Relaxed structures from a DFT study of one Se atom on free-standing graphene with a six-atom hole (one ring)

They can include metastable forms, forms that only their symmetry keeps from distorting, and reference structures, such as a clean host or a free molecule. Many lattices were held, and may come from another functional. Learned potentials proposed many of the starting structures, and made any amorphous part.

A sheet (66 C and 1 Se atoms), relaxed in r2SCAN+rVV10:
67
Lattice="14.7365 0 0 -7.3683 12.7622 0 0 0 14" pbc="T T F"
C 3.708 0.692 0.022
C 6.174 0.695 0.021
C 8.637 0.701 0.018
C 11.132 0.725 0.015
Se -0.555 0.961 0.01
C 2.548 1.427 0.019
C 4.939 1.404 0.021
C 7.401 1.403 0.019
C 9.878 1.416 0.016
C 12.329 1.483 0.013
C -0.082 2.826 0.012
C 2.433 2.793 0.017
C 4.912 2.816 0.019
C 7.377 2.825 0.019
C 9.832 2.834 0.017
C 12.259 2.876 0.014
C 1.173 3.483 0.015
C 3.676 3.515 0.018
C 6.146 3.527 0.019
C 8.597 3.536 0.018
C -1.254 3.583 0.014
C 11.035 3.563 0.016
C 1.201 4.916 0.016
C 3.673 4.933 0.018
C 6.14 4.94 0.02
C -1.237 4.986 0.016
C 8.593 4.951 0.02
C 11.044 4.979 0.018
C 2.441 5.632 0.018
C 4.903 5.642 0.02
C 7.366 5.65 0.02
C -2.467 5.687 0.018
C -0.004 5.663 0.017
C 9.819 5.675 0.02
C -2.457 7.095 0.02
C 0.005 7.084 0.019
C 2.451 7.054 0.019
C 4.905 7.056 0.021
C 7.368 7.07 0.022
C 9.825 7.087 0.022
C -3.683 7.796 0.022
C -1.218 7.795 0.021
C 1.232 7.786 0.02
C 3.678 7.762 0.02
C 6.139 7.763 0.022
C 8.592 7.784 0.023
C -3.67 9.213 0.023
C -1.209 9.207 0.022
C 1.239 9.202 0.02
C 3.68 9.185 0.02
C 6.145 9.185 0.023
C 8.593 9.209 0.024
C 7.364 9.819 0.023
C -4.905 9.924 0.024
C -2.44 9.916 0.023
C 0.018 9.913 0.021
C 2.472 9.915 0.02
C 4.913 9.896 0.021
C -4.819 11.293 0.025
C -2.426 11.326 0.023
C 0.028 11.336 0.02
C 2.485 11.335 0.018
C 4.857 11.267 0.019
C -3.661 12.031 0.024
C -1.197 12.041 0.022
C 1.258 12.047 0.019
C 3.731 12.051 0.017
